Trigonal CdGaPTe from first principles

CdGaPTe was built from CdGaSbTe (R3m; itself a constructed crystal) by replacing Sb by P.

Method
The geometry is from r2SCAN (VASP, 450 eV cutoff) under symmetry constraints. Values from PBEsol (Quantum ESPRESSO), the machine-learned potential PET-OMAD-S and MS-PBEl (VASP) follow a separate relaxation.

Computing times, on virtual CPUs of a shared Intel Xeon server
Method | k-points | One run
r2SCAN (VASP) | 10×10×10 | not given
PBEsol (Quantum ESPRESSO) | 10×10×10 | 2.6 min on 8 CPUs
MS-PBEl (VASP) | 10×10×10 | not given
HSE03 (VASP) | 5×5×5 | not given
HSE06 (VASP) | 10×10×10 | not given
PET-OMAD-S | n/a | under 1 s on 1 CPU
One run is the wall time to compute the 4-atom cell from scratch, at fixed geometry with those k-points, plus any analysis of its bands, orbitals and charges, which differs between methods. HSE06 (VASP) takes its exact exchange from every second k-point along each axis.

The formation energy's elemental references include orthorhombic P. MS-PBEl is a meta-GGA “made simple”, meant for molecules on metals. The density of states is a broadened average over interpolated bands, and can be 20% or more from the value at the Fermi level itself.

Properties
Property | r2SCAN | PBEsol | PET-OMAD-S | MS-PBEl
Formation energy (eV/atom) | −0.334 | −0.224 | −0.225 | −0.236
Volume per atom (Å³) | 26.77 | 26.31 | 26.26 | 27.12
Bulk modulus (GPa) | n/a | n/a | 54 | n/a
Density of states at E_F (states/eV per atom) | 0.04 | 0.06 | n/a | 0.05

It has no band gap in r2SCAN, and the states at the Fermi level are mainly Te p.

Stability
At 0 K, PET-OMAD-S finds no imaginary vibration in a supercell of 16 atoms.

Structure
Trigonal, R3m (No. 160, hexagonal axes), with a = 4.134 Å, c = 21.704 Å
Ga 3a (0, 0, 0.5108)
Cd 3a (0, 0, 0.9901)
P 3a (0, 0, 0.8741)
Te 3a (0, 0, 0.3884)